Relaxed surfaces of GaGeSb (P-3m1)

Miller indices refer to the conventional cell with roughly a = 4.3 Å, c = 10.6 Å. A slab's termination, or an adsorbate's site, needn't be the most stable one. Unless it was free, the lattice is the bulk crystal's, which may come from another functional.

A (01-11) slab with O added as an adsorbate (Ga12Ge12OSb12), relaxed in RPBE with the first 24 atoms held:
37
Lattice="8.6882 0 0 -2.1721 11.3139 0 0 0 22.3077" pbc="T T F"
Sb -0.001 8.704 5.559
Sb 4.343 8.704 5.559
Ge 2.171 5.238 5.944
Ge 6.516 5.238 5.944
Ga 0 1.04 6.426
Ga 4.344 1.04 6.426
Sb 2.172 2.64 6.742
Sb 6.516 2.64 6.742
Ga 2.171 9.812 6.717
Ga 6.515 9.812 6.717
Ge -0.001 6.322 6.827
Ge 4.344 6.322 6.827
Ge 0 6.389 9.433
Ge 4.344 6.389 9.433
Ga 2.172 2.457 9.503
Ga 6.516 2.457 9.503
Sb 2.171 9.971 9.454
Sb 6.515 9.971 9.454
Ga 2.172 0.045 10.305
Ga 6.516 0.045 10.305
Sb 0.001 3.845 10.354
Sb 4.345 3.845 10.354
Ge 2.172 7.426 10.375
Ge 6.516 7.426 10.375
Ge 6.378 7.568 12.945
Ge 2.334 7.5 12.958
Sb 4.177 11.023 13.016
Ga -0.001 4.136 13.138
Ga 4.351 4.137 13.094
Sb 0.182 11.134 13.067
Ge 0.037 8.508 13.403
Ga 4.464 1.596 13.518
Ga -0.04 0.838 13.563
O 0.003 2.532 14.094
Ge 4.327 8.589 14.234
Sb 2.193 5.212 14.292
Sb 6.506 5.26 14.283

A (01-11) slab with O added as an adsorbate (Ga12Ge12OSb12), relaxed in RPBE with the first 24 atoms held:
37
Lattice="8.6882 0 0 -2.1721 11.3139 0 0 0 22.3077" pbc="T T F"
Sb -0.001 8.704 5.559
Sb 4.343 8.704 5.559
Ge 2.171 5.238 5.944
Ge 6.516 5.238 5.944
Ga 0 1.04 6.426
Ga 4.344 1.04 6.426
Sb 2.172 2.64 6.742
Sb 6.516 2.64 6.742
Ga 2.171 9.812 6.717
Ga 6.515 9.812 6.717
Ge -0.001 6.322 6.827
Ge 4.344 6.322 6.827
Ge 0 6.389 9.433
Ge 4.344 6.389 9.433
Ga 2.172 2.457 9.503
Ga 6.516 2.457 9.503
Sb 2.171 9.971 9.454
Sb 6.515 9.971 9.454
Ga 2.172 0.045 10.305
Ga 6.516 0.045 10.305
Sb 0.001 3.845 10.354
Sb 4.345 3.845 10.354
Ge 2.172 7.426 10.375
Ge 6.516 7.426 10.375
Ge 6.144 7.472 12.909
Ge 2.463 7.352 12.978
Sb 2.027 0.286 13.095
Ga 4.382 4.024 13.093
Ga -0.049 4.12 13.075
Sb 4.29 11.092 13.051
Ga 4.46 1.506 13.406
Ga -0.306 1.628 13.392
Ge -0.564 8.995 13.382
O 1.017 8.3 13.692
Ge 4.315 8.602 14.238
Sb 2.19 5.013 14.267
Sb 6.516 5.205 14.283

A (01-11) slab with CO added as an adsorbate (CGa12Ge12OSb12), relaxed in RPBE with the first 24 atoms held:
38
Lattice="8.6882 0 0 -2.1721 11.3139 0 0 0 22.3077" pbc="T T F"
Sb -0.001 8.704 5.559
Sb 4.343 8.704 5.559
Ge 2.171 5.238 5.944
Ge 6.516 5.238 5.944
Ga 0 1.04 6.426
Ga 4.344 1.04 6.426
Sb 2.172 2.64 6.742
Sb 6.516 2.64 6.742
Ga 2.171 9.812 6.717
Ga 6.515 9.812 6.717
Ge -0.001 6.322 6.827
Ge 4.344 6.322 6.827
Ge 0 6.389 9.433
Ge 4.344 6.389 9.433
Ga 2.172 2.457 9.503
Ga 6.516 2.457 9.503
Sb 2.171 9.971 9.454
Sb 6.515 9.971 9.454
Ga 2.172 0.045 10.305
Ga 6.516 0.045 10.305
Sb 0.001 3.845 10.354
Sb 4.345 3.845 10.354
Ge 2.172 7.426 10.375
Ge 6.516 7.426 10.375
Ge 2.047 7.516 12.975
Ge 6.64 7.507 12.973
Sb -0.01 11.127 13.034
Ga -0.01 4.023 13.105
Ga 4.348 3.965 13.083
Sb 4.363 11.222 13.077
Ga 0.076 1.479 13.411
Ge 4.346 8.559 13.371
Ga 4.286 1.426 13.534
Sb 2.192 5.122 14.228
Sb 6.49 5.12 14.242
Ge -0.007 8.631 14.202
C 4.323 1.115 15.685
O 4.301 1.112 16.832

A (01-11) slab with CO added as an adsorbate (CGa12Ge12OSb12), relaxed in RPBE with the first 24 atoms held:
38
Lattice="8.6882 0 0 -2.1721 11.3139 0 0 0 22.3077" pbc="T T F"
Sb -0.001 8.704 5.559
Sb 4.343 8.704 5.559
Ge 2.171 5.238 5.944
Ge 6.516 5.238 5.944
Ga 0 1.04 6.426
Ga 4.344 1.04 6.426
Sb 2.172 2.64 6.742
Sb 6.516 2.64 6.742
Ga 2.171 9.812 6.717
Ga 6.515 9.812 6.717
Ge -0.001 6.322 6.827
Ge 4.344 6.322 6.827
Ge 0 6.389 9.433
Ge 4.344 6.389 9.433
Ga 2.172 2.457 9.503
Ga 6.516 2.457 9.503
Sb 2.171 9.971 9.454
Sb 6.515 9.971 9.454
Ga 2.172 0.045 10.305
Ga 6.516 0.045 10.305
Sb 0.001 3.845 10.354
Sb 4.345 3.845 10.354
Ge 2.172 7.426 10.375
Ge 6.516 7.426 10.375
Ge 2.389 7.449 12.94
Ge 6.3 7.461 12.937
Ga 0.005 4.008 13.078
Ga 4.34 4.002 13.101
Sb 4.346 11.118 13.057
Sb -0.004 11.299 13.094
Ge 0.004 8.553 13.35
Ga -0.095 1.475 13.419
Ga 4.435 1.463 13.422
Sb 6.526 5.114 14.242
Ge 4.34 8.619 14.232
Sb 2.162 5.102 14.257
C -0.001 8.655 15.375
O -0.005 8.704 16.526
